Relaxed structures: Pnma P2O5(100) on I-42d CuAlTe2(110)

3 cells of P2O5(100) on 2 of CuAlTe2(110), with [011] along [1-10]; the film is strained by +0.1% and −2.3% in the plane and +1.0% along its normal. The learned potential PET-MAD placed the film on the substrate, for up to three pairs of terminations. DFT then relaxed up to 6 Å on each side of the interface, with the rest of the substrate held and the rest of the film rigid, and the same atoms of each slab alone.

The interface (18 Al, 18 Cu, 120 O, 48 P and 36 Te atoms), relaxed in r2SCAN+rVV10:
240
Lattice="4.9333 6.9338 0 -9.7455 6.9338 0 0 0 51.84" pbc="T T F"
Te -0.092 2.566 6.771
Te -2.498 9.5 6.771
Te -4.996 6.087 7.113
Te 2.344 6.087 7.113
Cu -0.404 0.307 7.813
Cu -2.81 7.241 7.813
Al 1.873 3.648 7.905
Al -0.533 10.582 7.905
Cu -0.842 3.397 9.065
Cu -3.248 10.33 9.065
Te -3.499 2.682 9.302
Te -1.187 5.999 9.286
Al -6.095 7.007 9.277
Al 1.245 7.007 9.277
Te -5.905 9.616 9.302
Te -3.593 12.933 9.286
Cu -4.847 3.472 11.347
Cu -7.253 10.406 11.347
Te 0.058 2.599 11.365
Te -4.896 6.05 11.436
Te 2.444 6.05 11.436
Al -2.417 6.899 11.408
Te -2.348 9.533 11.365
Al -4.823 13.833 11.408
Al -1.203 3.467 13.524
Cu -6.076 6.934 13.524
Cu 1.264 6.934 13.524
Te -6.083 9.503 13.486
Te 1.257 9.503 13.486
Al -3.609 10.401 13.524
Te -8.505 6.098 13.562
Te -1.166 6.098 13.562
Te -4.836 6.098 15.614
Te 2.504 6.098 15.614
Cu 0 0 15.652
Te -0.007 2.569 15.689
Al -4.873 3.467 15.652
Al 2.467 3.467 15.652
Cu -2.406 6.934 15.652
Te -2.413 9.503 15.689
Te -1.21 6.036 17.741
Te -3.616 12.97 17.741
Te -3.633 2.631 17.817
Cu -1.203 3.467 17.779
Al -6.076 6.934 17.779
Al 1.264 6.934 17.779
Te -6.039 9.565 17.817
Cu -3.609 10.401 17.779
Cu 2.381 3.548 19.836
Te -0.033 2.661 19.917
Te -4.815 5.934 19.868
Al -2.372 6.904 19.93
Al 4.892 6.959 19.866
Te -2.35 9.534 19.866
Te 2.411 6.104 19.985
Cu 0.109 10.288 20.019
Cu -6.062 6.934 21.802
Te -6.115 9.463 21.83
Te -8.464 6.072 21.937
Al -3.655 10.378 21.991
Te -1.133 6.095 22.132
Al -1.243 3.442 22.152
Cu 1.327 6.895 22.209
Te 1.187 9.513 22.27
Cu 4.574 7 23.573
Cu -2.842 7.236 23.561
Al -5.194 3.978 24.041
Al -7.36 10.223 23.985
Te -5.162 6.513 24.131
Te 2.498 5.795 24.218
Te -0.089 2.472 24.322
Te -2.573 9.671 24.28
O -6.601 9.445 25.71
O -4.732 3.991 26.005
O 1.114 7.595 26.271
P -5.984 9.557 27.029
P -4.31 4.686 27.218
O -4.007 6.241 27.249
O -4.735 8.611 27.235
P 2.041 7.363 27.347
O -5.48 11.011 27.338
O 3.288 6.351 27.35
O -2.703 10.684 27.593
O 0.51 1.526 27.679
O -2.947 4.105 27.705
O -2.122 1.744 27.772
O -0.896 5.928 27.769
P -4.315 7.451 28.247
O -6.866 9.207 28.29
P -5.905 12.183 28.335
O -5.298 4.506 28.431
P -2.572 2.925 28.688
O 1.339 6.904 28.71
O -2.869 7.925 28.68
P -8.305 8.717 28.747
P -1.848 10.951 28.722
O -4.47 12.731 28.716
P -0.111 6.329 28.909
O -1.156 3.44 29.088
O -5.242 7.166 29.319
O 2.989 4.847 29.432
O -3.586 2.627 29.673
O -7.221 5.168 29.709
O -7.927 7.5 29.686
O -1.543 9.752 29.7
O 1.097 2.898 29.819
O -0.718 7.478 29.814
O 0.264 5.206 29.966
P -8.493 6.057 29.979
P -2.043 8.286 29.988
P -0.171 3.733 30.251
O -1.179 0.839 30.407
O -2.771 5.418 30.409
O -4.416 10.067 30.384
O -2.625 8.125 31.312
O -4.089 12.814 31.322
O -0.644 3.518 31.61
P -4.886 9.908 31.75
P -3.284 5.284 31.763
P 3.257 7.598 31.762
O -3.779 3.842 32.122
O -4.561 6.145 32.068
O 2.758 6.154 32.122
O -5.383 8.465 32.122
O 1.976 8.456 32.068
O -6.166 10.767 32.068
O 0.028 6.414 32.277
O -8.113 8.725 32.277
O -1.576 11.036 32.277
O -0.737 1.001 32.964
O -2.341 5.623 32.964
O -3.945 10.246 32.964
P -3.376 2.653 33.075
P 3.161 4.965 33.075
P -4.98 7.276 33.075
P 0.706 1.493 33.341
P -0.898 6.115 33.341
P -2.502 10.738 33.341
O 1.723 4.46 33.455
O -6.418 6.772 33.455
O 0.119 9.083 33.455
O -2.45 2.949 34.142
O -4.054 7.571 34.142
O -5.658 12.194 34.142
O 0.297 2.673 34.304
O -0.483 4.979 34.342
O -8.624 7.29 34.342
O -1.307 7.295 34.304
O -2.087 9.602 34.342
O -2.911 11.918 34.304
P 0.784 4.116 34.657
P -7.357 6.427 34.657
P -0.82 8.738 34.657
O -4.938 4.696 34.972
O 1.6 7.007 34.972
O -6.542 9.318 34.972
O 1.278 4.257 36.013
O -6.863 6.568 36.013
O -0.326 8.88 36.013
P -4.443 4.827 36.329
P 2.094 7.138 36.329
P -6.047 9.45 36.329
O -3.177 3.961 36.636
O 3.36 6.272 36.636
O -4.781 8.583 36.636
O -3.95 6.268 36.682
O 2.588 8.58 36.682
O -5.554 10.891 36.682
O 0.384 1.376 36.843
O -1.22 5.998 36.843
O -2.824 10.621 36.843
O -5.39 4.49 37.527
O 1.147 6.801 37.527
O -6.994 9.113 37.527
P -2.759 2.828 37.641
P -4.363 7.451 37.641
P -5.967 12.073 37.641
P -0.291 6.298 37.908
P -8.432 8.609 37.908
P -1.895 10.92 37.908
O -1.32 3.326 38.023
O -2.924 7.949 38.023
O -4.528 12.572 38.023
O 2.858 4.838 38.706
O -5.283 7.15 38.706
O 1.254 9.461 38.706
O 0.889 2.802 38.917
O 0.111 5.106 38.861
O -8.031 7.417 38.861
O -0.715 7.424 38.917
O -1.493 9.729 38.861
O -2.319 12.047 38.917
P -0.383 3.665 39.227
P -1.987 8.288 39.227
P -3.591 12.911 39.227
O -2.828 5.41 39.556
O 3.709 7.721 39.556
O -4.432 10.032 39.556
O -0.881 3.513 40.585
O -2.485 8.136 40.585
O -4.089 12.758 40.585
P -3.357 5.22 40.898
P 3.181 7.531 40.898
P -4.961 9.842 40.898
O -3.851 3.76 41.186
O -4.649 6.061 41.191
O 2.687 6.071 41.186
O -5.455 8.382 41.186
O 1.889 8.372 41.191
O -6.253 10.683 41.191
O -0.097 6.376 41.481
O -8.239 8.687 41.481
O -1.701 10.998 41.481
O -0.851 0.906 42.147
O -2.456 5.529 42.147
O -4.06 10.151 42.147
P -3.511 2.579 42.184
P 3.027 4.89 42.184
P -5.115 7.201 42.184
P 0.576 1.441 42.54
O 1.566 4.381 42.49
P -1.028 6.063 42.54
O -6.575 6.692 42.49
O -0.038 9.004 42.49
P -2.632 10.686 42.54
O -2.652 2.881 43.302
O -4.256 7.503 43.302
O -5.86 12.126 43.302
O 0.175 2.622 43.506
O -1.429 7.245 43.506
O -3.033 11.867 43.506
O -0.575 4.957 43.576
O -8.717 7.268 43.576
O -2.179 9.58 43.576
P 0.726 4.079 43.807
P -7.415 6.39 43.807
P -0.878 8.702 43.807
O 1.37 4.245 45.081
O -6.771 6.556 45.081
O -0.234 8.867 45.081

The strained slab of Pnma P2O5(100) alone (120 O and 48 P atoms), relaxed in r2SCAN+rVV10:
168
Lattice="4.9333 6.9338 0 -9.7455 6.9338 0 0 0 33.6" pbc="T T F"
O -5.077 4.662 7.224
O 1.461 6.972 7.224
O -6.681 9.284 7.224
P -4.435 4.862 8.494
P 2.102 7.173 8.494
P -6.039 9.485 8.493
O -3.124 4.005 8.743
O 3.413 6.316 8.743
O -4.729 8.627 8.742
O -2.305 1.707 8.773
O -3.909 6.331 8.773
O -5.514 10.954 8.773
O 0.54 1.431 9.005
O -1.066 6.053 9.006
O -2.669 10.676 9.006
P -2.683 2.879 9.757
O -5.28 4.561 9.81
O 1.257 6.872 9.81
P -4.289 7.502 9.758
O -6.883 9.184 9.809
P -5.892 12.124 9.758
P -0.2 6.355 10.12
P -8.341 8.667 10.119
P -1.804 10.978 10.12
O -1.251 3.397 10.156
O -2.856 8.019 10.156
O -4.46 12.642 10.157
O 2.925 4.875 10.82
O -5.217 7.185 10.819
O 1.322 9.496 10.818
O 0.942 2.87 11.117
O -7.199 5.181 11.117
O 0.145 5.171 11.11
O -7.997 7.483 11.11
O -0.663 7.493 11.117
O -1.46 9.794 11.111
P -0.352 3.711 11.405
P -1.957 8.334 11.405
P -3.56 12.956 11.405
O -2.819 5.425 11.707
O 3.718 7.735 11.707
O -4.423 10.048 11.707
O -0.881 3.525 12.749
O -2.486 8.148 12.748
O -4.091 12.77 12.748
P -3.316 5.27 13.066
P 3.222 7.581 13.066
P -4.92 9.893 13.066
O -3.813 3.827 13.429
O -4.595 6.129 13.375
O 2.725 6.138 13.429
O -5.417 8.45 13.429
O 1.942 8.441 13.375
O -6.199 10.752 13.375
O -0.005 6.399 13.584
O -8.146 8.71 13.584
O -1.609 11.021 13.584
O -0.771 0.986 14.271
O -2.375 5.608 14.271
O -3.979 10.23 14.271
P -3.409 2.638 14.383
P 3.128 4.949 14.383
P -5.013 7.261 14.383
P 0.672 1.478 14.648
P -0.932 6.1 14.648
P -2.536 10.723 14.648
O 1.69 4.445 14.762
O -6.452 6.756 14.762
O 0.085 9.068 14.762
O -2.483 2.934 15.449
O -4.088 7.556 15.449
O -5.692 12.179 15.449
O 0.264 2.657 15.611
O -0.516 4.964 15.649
O -8.658 7.275 15.649
O -1.34 7.28 15.611
O -2.12 9.587 15.649
O -2.944 11.902 15.611
P 0.751 4.101 15.964
P -7.391 6.412 15.964
P -0.853 8.723 15.964
O -4.971 4.68 16.279
O 1.566 6.992 16.279
O -6.575 9.303 16.279
O 1.245 4.242 17.32
O -6.897 6.553 17.32
O -0.359 8.864 17.32
P -4.476 4.812 17.636
P 2.061 7.123 17.636
P -6.08 9.434 17.636
O -3.211 3.946 17.944
O 3.327 6.257 17.944
O -4.815 8.568 17.944
O -3.983 6.253 17.99
O 2.554 8.564 17.99
O -5.587 10.876 17.99
O 0.351 1.361 18.151
O -1.253 5.983 18.151
O -2.857 10.606 18.151
O -5.423 4.475 18.834
O 1.114 6.786 18.834
O -7.027 9.097 18.834
P -2.792 2.813 18.948
P -4.396 7.435 18.948
P -6 12.058 18.948
P -0.325 6.283 19.216
P -8.466 8.594 19.216
P -1.929 10.905 19.216
O -1.354 3.311 19.33
O -2.958 7.934 19.33
O -4.562 12.556 19.33
O 2.824 4.823 20.014
O -5.317 7.135 20.014
O 1.22 9.446 20.014
O 0.856 2.786 20.225
O 0.077 5.091 20.168
O -8.064 7.402 20.168
O -0.748 7.409 20.225
O -1.527 9.713 20.168
O -2.352 12.031 20.225
P -0.417 3.65 20.534
P -2.021 8.273 20.534
P -3.625 12.895 20.534
O -2.861 5.395 20.864
O 3.676 7.706 20.864
O -4.465 10.017 20.864
O -0.915 3.498 21.892
O -2.519 8.12 21.892
O -4.123 12.743 21.892
P -3.39 5.205 22.205
P 3.147 7.516 22.205
P -4.994 9.827 22.205
O -3.884 3.744 22.494
O -4.682 6.045 22.498
O 2.653 6.056 22.494
O -5.488 8.367 22.494
O 1.855 8.357 22.498
O -6.286 10.668 22.498
O -0.131 6.361 22.788
O -8.272 8.672 22.788
O -1.735 10.983 22.788
O -0.885 0.891 23.454
P -3.544 2.563 23.491
P 2.993 4.875 23.491
O -2.489 5.513 23.454
P -5.148 7.186 23.491
O -4.093 10.136 23.454
P 0.542 1.426 23.847
O 1.533 4.366 23.798
P -1.062 6.048 23.847
O -6.609 6.677 23.798
O -0.071 8.989 23.798
P -2.666 10.671 23.847
O -2.686 2.865 24.61
O -4.29 7.488 24.61
O -5.894 12.111 24.61
O 0.142 2.607 24.814
O -1.462 7.229 24.814
O -3.066 11.852 24.814
O -0.609 4.942 24.884
O -8.75 7.253 24.884
O -2.213 9.565 24.884
P 0.692 4.064 25.114
P -7.449 6.375 25.114
P -0.912 8.687 25.114
O 1.337 4.229 26.388
O -6.804 6.541 26.388
O -0.267 8.852 26.388
